Relaxed structures from a DFT study of Gd in place of Zr at the 180° domain wall on (010) in polar orthorhombic (Pca21) ZrO2

They can include metastable forms and reference structures, such as a clean host or a free molecule. Learned potentials proposed many of the starting structures, and made any amorphous part.

The defect with the wall at one place (GdO176Zr87, charge -1), relaxed in r2SCAN+rVV10:
264
Lattice="5.0826 5.2714 0 -5.0826 5.2714 0 0.0003 -0.0006 55.8337" pbc="T T T"
O -1.299 1.56 0.065
O -3.841 6.333 0.069
O 1.241 6.333 0.069
O -1.299 6.831 0.065
Zr 0.01 2.648 1.257
Zr -2.524 5.254 1.258
Zr 2.559 5.254 1.258
Zr 0.01 7.919 1.257
O 1.28 1.64 2.532
O -1.266 3.672 2.532
O -3.808 4.24 2.532
O 1.275 4.24 2.531
O -1.26 6.273 2.529
O 3.823 6.273 2.529
O 1.28 6.911 2.532
O -1.266 8.944 2.532
Zr -2.548 2.661 3.812
Zr 2.535 2.661 3.812
Zr 0.001 5.263 3.812
Zr 0.001 10.535 3.812
O -1.228 1.579 4.994
O -3.771 6.353 4.998
O 1.312 6.353 4.998
O -1.228 6.851 4.994
O 1.381 3.759 5.14
O -1.16 4.175 5.144
O 3.922 4.174 5.143
O 1.381 9.03 5.14
Zr 0.095 2.541 6.292
Zr -2.443 5.397 6.292
Zr 2.639 5.397 6.292
Zr 0.094 7.812 6.292
O -0.709 0.766 7.316
O 1.834 1.906 7.315
O -0.708 6.037 7.316
O 1.834 7.177 7.315
O -0.766 3.422 7.899
O -3.308 4.522 7.899
O 1.775 4.522 7.899
O -0.766 8.693 7.899
Zr -2.505 2.799 8.972
Zr 2.578 2.799 8.972
Zr 0.037 5.146 8.974
Zr 0.037 10.418 8.974
O -1.207 1.46 9.968
O -3.748 6.487 9.968
O 1.334 6.487 9.969
O -1.207 6.731 9.968
O 1.322 3.862 10.32
O -1.22 4.085 10.32
O 3.863 4.085 10.32
O 1.322 9.134 10.32
Zr 0.054 2.5 11.347
Zr -2.487 5.45 11.347
Zr 2.596 5.45 11.347
Zr 0.054 7.771 11.347
O -0.657 0.722 12.329
O 1.885 1.958 12.329
O -0.657 5.994 12.329
O 1.885 7.229 12.329
O -0.672 3.368 13.021
O -3.214 4.585 13.021
O 1.869 4.585 13.021
O -0.672 8.639 13.021
Zr -2.497 2.818 14.046
Zr 2.586 2.817 14.046
Zr 0.045 5.137 14.047
Zr 0.045 10.409 14.047
O -1.207 1.446 15.014
O -3.749 6.511 15.014
O 1.334 6.511 15.014
O -1.207 6.717 15.014
O 1.318 3.879 15.392
O -1.224 4.078 15.392
O 3.859 4.078 15.392
O 1.318 9.151 15.392
Zr 0.049 2.501 16.409
Zr -2.492 5.458 16.408
Zr 2.591 5.458 16.408
Zr 0.049 7.773 16.409
O -0.657 0.727 17.383
O 1.884 1.963 17.384
O -0.659 5.999 17.386
O 1.883 7.233 17.385
O -0.667 3.373 18.077
O -3.209 4.591 18.078
O 1.873 4.59 18.079
O -0.667 8.644 18.077
Zr -2.49 2.818 19.109
Zr 2.594 2.818 19.108
Zr 0.054 5.147 19.11
Zr 0.053 10.419 19.11
O -1.199 1.464 20.08
O -3.739 6.505 20.086
O 1.344 6.502 20.09
O -1.196 6.736 20.088
O 1.32 3.866 20.442
O -1.222 4.102 20.437
O 3.859 4.099 20.434
O 1.319 9.137 20.439
Zr 0.042 2.521 21.485
Zr -2.495 5.449 21.485
Zr 2.587 5.441 21.486
Zr 0.043 7.793 21.485
O -0.729 0.779 22.482
O 1.801 1.92 22.506
O -0.737 6.058 22.511
O 1.8 7.183 22.509
O -0.727 3.435 23.092
O -3.258 4.556 23.09
O 1.819 4.563 23.108
O -0.735 8.697 23.087
Zr -2.452 2.771 24.162
Zr 2.637 2.766 24.174
Zr -5 5.192 24.166
Zr 0.085 5.186 24.178
O -1.084 1.561 25.189
O -3.649 6.392 25.265
O 1.421 6.404 25.305
O -1.108 6.819 25.256
O 1.266 3.723 25.405
O -1.266 4.203 25.449
O 3.811 4.221 25.42
O 1.242 8.992 25.367
Zr -0.013 2.636 26.656
Zr -2.547 5.31 26.651
Zr 2.522 5.276 26.654
Zr 0.019 7.904 26.672
O -3.693 4.127 27.828
O 3.729 6.46 27.786
O 1.299 1.603 27.881
O 1.295 4.257 27.899
O -1.28 6.33 27.9
O -1.28 8.925 27.889
O -1.168 3.704 27.98
O 1.204 6.83 27.989
Gd 0.005 0.035 29.193
Zr -2.508 2.638 29.157
Zr 0.012 5.291 29.203
Zr -2.517 7.888 29.229
O 1.206 3.743 30.356
O -1.292 4.176 30.424
O 1.287 8.953 30.423
O 3.714 4.076 30.453
O -1.315 6.741 30.497
O -1.387 1.517 30.551
O 1.169 6.367 30.599
O -3.824 6.504 30.682
Zr -0.069 2.729 31.665
Zr -2.622 5.134 31.679
Zr 2.451 5.127 31.676
Zr -0.07 7.984 31.661
O -1.822 3.346 32.748
O 0.724 4.493 32.735
O 0.703 9.785 32.718
O -1.819 8.6 32.759
O -1.805 5.986 33.343
O 3.267 5.98 33.346
O 0.731 7.134 33.349
O 0.7 1.879 33.385
Zr -0.043 0.121 34.358
Zr -0.04 5.392 34.361
Zr -2.59 7.732 34.365
Zr 2.505 7.73 34.357
O 1.226 3.818 35.406
O -1.313 4.04 35.404
O 3.767 4.041 35.409
O 1.226 9.086 35.394
O -1.341 1.401 35.761
O -3.883 6.446 35.773
O 1.2 6.449 35.762
O -1.339 6.672 35.758
Zr -0.049 2.761 36.732
Zr -2.589 5.088 36.733
Zr 2.492 5.09 36.735
Zr -0.049 8.036 36.728
O -1.875 3.313 37.763
O 0.666 4.535 37.766
O -1.874 8.586 37.765
O 0.668 9.805 37.764
O 0.653 1.911 38.464
O -1.887 5.943 38.462
O 3.197 5.943 38.464
O 0.656 7.182 38.46
Zr -0.048 0.136 39.433
Zr -0.048 5.408 39.433
Zr -2.59 7.72 39.434
Zr 2.492 7.72 39.434
O -1.317 4.026 40.449
O 3.766 4.026 40.449
O 1.225 9.103 40.45
O 1.225 3.832 40.45
O -1.334 1.394 40.833
O -3.875 6.464 40.833
O 1.207 6.465 40.832
O -1.334 6.665 40.832
Zr -0.045 2.772 41.793
Zr -2.586 5.088 41.794
Zr 2.496 5.088 41.794
Zr -0.046 8.043 41.793
O -1.88 3.316 42.814
O 0.66 4.546 42.814
O -1.881 8.588 42.814
O 0.66 9.817 42.814
O 0.649 1.919 43.521
O -1.892 5.944 43.521
O 3.19 5.944 43.522
O 0.65 7.191 43.521
Zr -0.048 0.141 44.495
Zr -0.048 5.413 44.495
Zr -2.589 7.724 44.496
Zr 2.493 7.724 44.496
O 1.225 3.837 45.503
O -1.317 4.031 45.503
O 3.765 4.03 45.503
O 1.225 9.108 45.503
O -1.329 1.399 45.885
O -3.871 6.469 45.885
O 1.212 6.469 45.886
O -1.329 6.671 45.885
Zr -0.042 2.776 46.855
Zr -2.583 5.094 46.856
Zr 2.5 5.094 46.856
Zr -0.042 8.047 46.855
O -1.868 3.326 47.874
O 0.672 4.546 47.874
O -1.868 8.597 47.874
O 0.672 9.817 47.874
O 0.66 1.919 48.569
O -1.881 5.954 48.569
O 3.201 5.954 48.569
O 0.66 7.19 48.569
Zr -0.049 0.141 49.555
Zr -0.049 5.412 49.555
Zr -2.591 7.734 49.556
Zr 2.492 7.734 49.556
O 1.223 3.827 50.576
O -1.319 4.05 50.576
O 3.764 4.05 50.576
O 1.223 9.099 50.576
O -1.327 1.424 50.928
O -3.869 6.453 50.929
O 1.214 6.453 50.929
O -1.327 6.695 50.929
Zr -0.032 2.766 51.928
Zr -2.572 5.113 51.93
Zr 2.51 5.113 51.93
Zr -0.032 8.038 51.928
O -1.773 3.387 52.996
O -4.315 4.493 52.996
O 0.768 4.493 52.996
O -1.773 8.659 52.996
O 0.717 1.875 53.582
O -1.826 6.006 53.583
O 3.257 6.006 53.583
O 0.717 7.147 53.582
Zr -0.086 0.1 54.611
Zr -0.086 5.371 54.611
Zr -2.631 7.787 54.611
Zr 2.452 7.787 54.611
O 1.164 3.737 55.752
O -1.376 4.154 55.755
O 3.706 4.154 55.755
O 1.164 9.008 55.752

The defect with the wall at one place (GdO176Zr87, charge -1), relaxed in r2SCAN+rVV10:
264
Lattice="5.0826 5.2714 0 -5.0826 5.2714 0 0.0003 -0.0006 55.8337" pbc="T T T"
O -1.347 1.571 0.077
O -3.888 6.347 0.076
O 1.195 6.347 0.076
O -1.347 6.843 0.077
Zr -0.035 2.658 1.262
Zr -2.578 5.257 1.261
Zr 2.504 5.257 1.261
Zr -0.035 7.929 1.262
O 1.219 1.639 2.542
O -1.318 3.671 2.541
O -3.859 4.241 2.541
O 1.224 4.241 2.541
O -1.322 6.272 2.542
O 3.76 6.272 2.542
O 1.219 6.911 2.542
O -1.318 8.942 2.541
Zr 2.482 2.652 3.816
Zr -0.062 5.255 3.816
Zr 5.021 5.255 3.816
Zr 2.482 7.924 3.816
O -1.292 1.565 5.006
O -3.833 6.339 5.005
O 1.25 6.339 5.005
O -1.292 6.836 5.006
O 1.325 3.743 5.152
O -1.217 4.16 5.151
O 3.866 4.16 5.151
O 1.325 9.015 5.152
Zr 0.035 2.524 6.296
Zr -2.508 5.378 6.296
Zr 2.575 5.378 6.296
Zr 0.035 7.795 6.296
O 1.77 1.884 7.323
O -0.771 6.016 7.323
O 4.311 6.016 7.323
O 1.77 7.155 7.323
O -0.828 3.398 7.908
O -3.369 4.502 7.908
O 1.713 4.502 7.908
O -0.828 8.669 7.908
Zr -2.571 2.777 8.977
Zr 2.512 2.776 8.977
Zr -0.03 5.123 8.977
Zr -0.03 10.394 8.977
O -1.277 1.434 9.976
O -3.818 6.464 9.975
O 1.265 6.464 9.976
O -1.277 6.705 9.976
O 1.255 3.838 10.329
O -1.286 4.06 10.329
O 3.797 4.06 10.329
O 1.255 9.109 10.329
Zr -0.016 2.474 11.349
Zr -2.557 5.423 11.35
Zr 2.525 5.423 11.35
Zr -0.016 7.745 11.349
O 1.815 1.93 12.334
O -0.727 5.966 12.334
O 4.356 5.966 12.334
O 1.815 7.201 12.334
O -0.743 3.337 13.029
O -3.284 4.558 13.029
O 1.799 4.558 13.029
O -0.743 8.609 13.029
Zr -2.572 2.789 14.05
Zr 2.511 2.789 14.05
Zr -0.031 5.106 14.049
Zr -0.031 10.377 14.049
O -1.286 1.412 15.017
O -3.827 6.482 15.017
O 1.255 6.482 15.017
O -1.286 6.683 15.017
O 1.242 3.85 15.4
O -1.299 4.044 15.4
O 3.784 4.043 15.4
O 1.242 9.122 15.4
Zr -0.028 2.467 16.408
Zr -2.57 5.427 16.408
Zr 2.513 5.427 16.408
Zr -0.028 7.738 16.408
O 1.815 1.934 17.379
O -0.727 5.959 17.381
O 4.358 5.958 17.379
O 1.816 7.206 17.38
O -0.741 3.331 18.088
O -3.282 4.562 18.089
O 1.801 4.561 18.088
O -0.739 8.601 18.089
Zr -2.58 2.79 19.11
Zr 2.503 2.788 19.11
Zr -0.038 5.103 19.11
Zr -0.038 10.375 19.11
O -1.293 1.41 20.063
O -3.832 6.483 20.067
O 1.249 6.482 20.067
O -1.293 6.68 20.071
O 1.231 3.85 20.453
O -1.311 4.043 20.452
O 3.772 4.039 20.451
O 1.231 9.124 20.457
Zr -0.039 2.464 21.467
Zr -2.579 5.426 21.471
Zr 2.506 5.425 21.467
Zr -0.038 7.736 21.467
O 1.801 1.933 22.438
O 4.356 5.95 22.418
O -0.737 5.962 22.441
O 1.807 7.205 22.429
O -0.759 3.34 23.131
O 1.785 4.561 23.139
O -0.749 8.604 23.138
O -3.289 4.57 23.151
Zr -2.597 2.787 24.165
Zr 2.5 2.786 24.17
Zr -0.046 5.094 24.169
Zr -0.051 10.383 24.172
O -1.308 1.41 25.063
O 1.233 6.482 25.129
O -1.309 6.673 25.136
O -3.847 6.486 25.162
O 1.225 3.828 25.502
O -1.314 4.023 25.516
O 3.757 4.047 25.488
O 1.22 9.115 25.518
Zr -0.061 2.454 26.527
Zr -2.575 5.406 26.534
Zr 2.472 5.42 26.523
Zr -0.055 7.737 26.541
O 4.179 6.05 27.434
O -0.777 5.947 27.511
O 1.685 7.128 27.595
O 1.663 1.786 27.659
O -0.838 8.574 28.147
O -0.687 3.3 28.249
O -3.136 4.438 28.169
O 1.787 4.5 28.184
Zr -2.492 2.733 29.235
Zr 0.034 5.146 29.212
Gd -5.007 5.219 29.204
Zr 2.554 2.759 29.259
O 1.352 6.397 30.338
O -1.152 6.748 30.3
O -1.231 1.54 30.476
O 1.228 3.786 30.523
O -1.265 4.182 30.533
O -3.665 6.518 30.526
O 3.751 4.091 30.609
O 1.321 8.974 30.591
Zr 0.019 2.619 31.722
Zr -2.534 5.286 31.711
Zr 2.529 5.345 31.676
Zr -0.044 7.861 31.66
O 1.38 4.283 33.031
O -1.268 6.324 32.974
O 3.785 6.302 33.044
O 1.263 6.892 32.983
O 1.227 1.63 33.107
O -1.169 3.652 33.051
O -3.675 4.312 33.092
O -1.108 8.897 33.106
Zr -2.521 2.642 34.244
Zr 0.034 5.281 34.242
Zr -5.047 5.294 34.268
Zr -2.493 7.935 34.261
O 1.27 3.719 35.485
O -1.266 4.223 35.491
O 3.811 4.232 35.523
O 1.271 8.975 35.51
O 1.133 6.381 35.622
O -1.405 6.815 35.631
O -1.419 1.561 35.656
O -3.965 6.377 35.707
Zr -0.076 2.75 36.74
Zr -2.621 5.165 36.747
Zr 2.453 5.188 36.747
Zr -0.09 8.026 36.747
O -1.805 3.397 37.819
O 3.265 3.396 37.818
O -4.346 4.517 37.833
O 0.728 4.529 37.811
O 0.733 1.897 38.422
O -1.795 6.04 38.402
O 3.286 6.033 38.41
O 0.753 7.153 38.394
Zr -0.041 0.154 39.431
Zr -0.043 5.423 39.425
Zr -2.587 7.774 39.429
Zr 2.5 7.774 39.426
O 1.22 3.847 40.472
O -1.321 4.082 40.472
O 3.761 4.081 40.474
O 1.221 9.113 40.477
O -1.347 1.444 40.828
O -3.885 6.482 40.831
O 1.195 6.482 40.82
O -1.344 6.713 40.822
Zr -0.056 2.799 41.803
Zr -2.597 5.126 41.804
Zr 2.484 5.128 41.802
Zr -0.057 8.069 41.803
O -1.878 3.353 42.835
O 3.201 3.353 42.833
O 0.661 4.573 42.833
O 0.662 9.843 42.835
O 0.649 1.944 43.528
O -1.891 5.982 43.526
O 3.191 5.981 43.527
O 0.651 7.214 43.525
Zr -0.06 0.169 44.503
Zr -0.059 5.44 44.503
Zr -2.601 7.756 44.503
Zr 2.482 7.756 44.503
O 1.211 3.863 45.518
O -1.33 4.062 45.518
O 3.752 4.062 45.518
O 1.211 9.134 45.518
O -1.346 1.429 45.897
O -3.887 6.495 45.897
O 1.195 6.495 45.896
O -1.346 6.701 45.896
Zr -0.059 2.803 46.864
Zr -2.601 5.121 46.864
Zr 2.482 5.121 46.864
Zr -0.059 8.074 46.864
O -1.886 3.353 47.888
O 3.196 3.353 47.888
O 0.655 4.571 47.888
O 0.655 9.843 47.888
O 0.637 1.943 48.581
O -1.904 5.98 48.581
O 3.179 5.98 48.581
O 0.638 7.215 48.581
Zr -0.075 0.164 49.563
Zr -0.075 5.436 49.563
Zr -2.616 7.759 49.563
Zr 2.467 7.759 49.563
O 1.196 3.85 50.588
O -1.345 4.072 50.588
O 3.738 4.072 50.588
O 1.197 9.121 50.588
O -1.357 1.446 50.941
O -3.898 6.476 50.941
O 1.184 6.476 50.941
O -1.357 6.718 50.941
Zr -0.061 2.788 51.936
Zr -2.603 5.134 51.935
Zr 2.48 5.134 51.935
Zr -0.061 8.059 51.936
O -1.802 3.41 53.009
O 3.28 3.41 53.009
O -4.344 4.511 53.009
O 0.739 4.511 53.009
O 0.677 1.894 53.593
O -1.864 6.027 53.593
O 3.219 6.027 53.593
O 0.677 7.165 53.593
Zr 2.414 2.532 54.616
Zr -0.129 5.387 54.616
Zr 4.954 5.387 54.616
Zr 2.414 7.804 54.616
O 1.126 3.751 55.766
O -1.415 4.166 55.765
O 3.667 4.166 55.765
O 1.126 9.023 55.766

The defect with the wall at one place (GdO176Zr87, charge -1), relaxed in r2SCAN+rVV10:
264
Lattice="5.0826 5.2714 0 -5.0826 5.2714 0 0.0003 -0.0006 55.8337" pbc="T T T"
O -1.338 1.57 0.076
O -3.879 6.345 0.076
O 1.204 6.345 0.076
O -1.338 6.841 0.076
Zr -0.028 2.657 1.262
Zr -2.57 5.257 1.262
Zr 2.512 5.257 1.262
Zr -0.028 7.928 1.262
O 1.227 1.64 2.541
O -1.31 3.67 2.542
O -3.852 4.241 2.542
O 1.231 4.241 2.542
O -1.315 6.272 2.542
O 3.768 6.272 2.542
O 1.227 6.911 2.541
O -1.311 8.942 2.542
Zr 2.487 2.654 3.817
Zr -0.056 5.255 3.817
Zr 5.027 5.255 3.817
Zr 2.487 7.926 3.817
O -1.287 1.566 5.006
O -3.829 6.342 5.005
O 1.254 6.342 5.005
O -1.287 6.838 5.006
O 1.328 3.746 5.152
O -1.213 4.162 5.151
O 3.869 4.162 5.151
O 1.328 9.017 5.152
Zr 0.038 2.527 6.296
Zr -2.504 5.381 6.296
Zr 2.579 5.381 6.296
Zr 0.038 7.798 6.296
O 1.773 1.887 7.323
O -0.768 6.019 7.323
O 4.314 6.019 7.323
O 1.773 7.158 7.323
O -0.827 3.401 7.908
O -3.368 4.505 7.908
O 1.714 4.505 7.908
O -0.827 8.672 7.908
Zr -2.57 2.78 8.978
Zr 2.512 2.78 8.978
Zr -0.029 5.126 8.977
Zr -0.029 10.397 8.977
O -1.276 1.438 9.975
O -3.818 6.468 9.975
O 1.265 6.468 9.975
O -1.276 6.709 9.975
O 1.255 3.842 10.329
O -1.286 4.064 10.329
O 3.797 4.064 10.329
O 1.255 9.113 10.329
Zr -0.016 2.478 11.35
Zr -2.558 5.427 11.35
Zr 2.525 5.427 11.35
Zr -0.016 7.75 11.35
O 1.814 1.934 12.334
O -0.728 5.971 12.334
O 4.355 5.971 12.334
O 1.814 7.206 12.334
O -0.745 3.342 13.029
O -3.286 4.563 13.029
O 1.797 4.563 13.029
O -0.745 8.613 13.029
Zr -2.575 2.794 14.049
Zr 2.508 2.794 14.05
Zr -0.034 5.111 14.049
Zr -0.034 10.382 14.049
O -1.29 1.417 15.016
O -3.831 6.488 15.016
O 1.251 6.488 15.017
O -1.29 6.688 15.017
O 1.238 3.856 15.4
O -1.303 4.049 15.4
O 3.78 4.049 15.4
O 1.238 9.127 15.4
Zr -0.033 2.472 16.407
Zr -2.574 5.432 16.408
Zr 2.509 5.432 16.408
Zr -0.033 7.743 16.408
O 1.811 1.941 17.378
O -0.731 5.964 17.38
O 4.353 5.963 17.378
O 1.811 7.212 17.379
O -0.747 3.336 18.088
O -3.288 4.568 18.089
O 1.795 4.568 18.088
O -0.745 8.606 18.09
Zr -2.588 2.797 19.11
Zr 2.495 2.795 19.11
Zr -0.046 5.108 19.11
Zr -0.046 10.38 19.11
O -1.302 1.414 20.061
O -3.841 6.491 20.063
O 1.24 6.49 20.065
O -1.302 6.684 20.068
O 1.222 3.859 20.453
O -1.32 4.047 20.453
O 3.763 4.043 20.452
O 1.222 9.132 20.457
Zr -0.047 2.469 21.466
Zr -2.588 5.435 21.469
Zr 2.498 5.433 21.465
Zr -0.047 7.741 21.466
O 1.803 1.946 22.426
O -0.74 5.964 22.435
O 4.356 5.951 22.41
O 1.805 7.216 22.422
O -0.764 3.343 23.135
O 1.78 4.571 23.144
O -0.753 8.605 23.144
O -3.299 4.58 23.153
Zr -2.617 2.802 24.165
Zr 2.481 2.796 24.171
Zr -0.063 5.099 24.17
Zr -0.071 10.385 24.174
O -1.335 1.407 25.041
O -3.866 6.508 25.128
O 1.213 6.503 25.112
O -1.327 6.668 25.125
O 1.21 3.858 25.513
O -1.332 4.017 25.519
O 3.739 4.031 25.496
O 1.204 9.145 25.533
Zr -0.071 2.452 26.51
Zr -2.584 5.432 26.524
Zr 2.467 5.441 26.513
Zr -0.061 7.73 26.527
O 4.265 5.983 27.345
O -0.707 5.905 27.462
O 1.77 7.2 27.523
O 1.738 1.872 27.561
O -3.103 4.523 28.222
O 1.825 4.564 28.238
O -0.81 8.509 28.188
O -0.666 3.264 28.278
Zr -2.555 2.787 29.246
Zr -0.031 5.105 29.222
Gd -0.016 10.43 29.202
Zr 2.499 2.792 29.258
O 1.248 6.481 30.245
O -1.268 6.66 30.224
O -1.327 1.478 30.349
O -3.768 6.572 30.356
O 1.233 3.882 30.616
O -1.269 4.081 30.615
O 3.744 3.979 30.697
O 1.309 9.077 30.664
Zr -0.016 2.509 31.628
Zr -2.558 5.418 31.612
Zr 2.51 5.422 31.605
Zr -0.035 7.757 31.59
O -0.84 6.049 32.701
O 4.242 6.041 32.72
O 1.687 7.113 32.726
O 1.683 1.844 32.774
O -0.754 3.397 33.295
O -3.272 4.52 33.301
O 1.791 4.511 33.283
O -0.717 8.645 33.312
Zr -2.486 2.741 34.284
Zr 2.621 2.753 34.293
Zr 0.069 5.167 34.285
Zr 0.078 10.438 34.282
O -1.213 1.53 35.474
O -3.757 6.384 35.5
O 1.33 6.385 35.474
O -1.209 6.792 35.478
O 1.316 3.715 35.617
O -1.222 4.203 35.62
O 3.861 4.208 35.623
O 1.319 8.978 35.625
Zr -0.004 2.606 36.758
Zr -2.542 5.3 36.766
Zr 2.538 5.307 36.762
Zr -0.006 7.881 36.764
O 1.256 1.613 38.094
O -1.195 3.636 38.101
O -3.736 4.282 38.107
O 1.348 4.283 38.103
O -1.281 6.309 38.084
O 3.802 6.307 38.081
O 1.261 6.883 38.081
O -1.195 8.908 38.103
Zr -2.514 2.637 39.318
Zr -5.054 5.285 39.32
Zr 0.029 5.281 39.317
Zr -2.514 7.908 39.319
O 1.266 3.706 40.552
O -1.274 4.213 40.551
O 3.808 4.214 40.553
O 1.267 8.977 40.553
O -1.406 1.542 40.703
O -3.949 6.377 40.711
O 1.135 6.377 40.703
O -1.407 6.813 40.706
Zr -0.083 2.748 41.806
Zr -2.623 5.17 41.806
Zr 2.458 5.171 41.805
Zr -0.083 8.02 41.806
O -1.811 3.395 42.871
O 3.271 3.395 42.871
O -4.352 4.523 42.873
O 0.73 4.524 42.871
O 0.749 1.885 43.459
O -1.791 6.035 43.458
O 3.292 6.035 43.457
O 0.75 7.155 43.457
Zr -0.04 0.148 44.488
Zr -0.04 5.419 44.488
Zr -2.581 7.77 44.488
Zr 2.501 7.77 44.487
O 1.22 3.839 45.527
O -1.321 4.079 45.526
O 3.761 4.079 45.527
O 1.22 9.11 45.527
O -1.339 1.44 45.875
O -3.88 6.477 45.875
O 1.202 6.477 45.874
O -1.339 6.712 45.875
Zr -0.053 2.793 46.864
Zr -2.594 5.124 46.864
Zr 2.489 5.124 46.864
Zr -0.053 8.065 46.864
O -1.866 3.355 47.893
O 3.216 3.354 47.893
O 0.675 4.562 47.893
O 0.675 9.834 47.893
O 0.661 1.933 48.571
O -1.88 5.984 48.571
O 3.203 5.984 48.571
O 0.662 7.204 48.571
Zr -0.062 0.159 49.561
Zr -0.062 5.43 49.561
Zr -2.603 7.758 49.561
Zr 2.479 7.758 49.561
O 1.207 3.844 50.589
O -1.334 4.072 50.589
O 3.748 4.072 50.589
O 1.207 9.115 50.589
O -1.346 1.446 50.938
O -3.888 6.471 50.938
O 1.195 6.47 50.938
O -1.346 6.717 50.938
Zr -0.051 2.784 51.936
Zr -2.593 5.132 51.936
Zr 2.49 5.132 51.936
Zr -0.052 8.055 51.936
O -1.79 3.408 53.011
O -4.331 4.508 53.011
O 0.751 4.508 53.011
O -1.79 8.68 53.011
O 0.69 1.89 53.591
O -1.851 6.026 53.591
O 3.231 6.026 53.591
O 0.69 7.161 53.591
Zr 2.423 2.531 54.616
Zr -0.119 5.384 54.616
Zr 4.964 5.384 54.616
Zr 2.423 7.803 54.616
O 1.135 3.749 55.766
O -1.407 4.165 55.766
O 3.676 4.165 55.766
O 1.135 9.02 55.766
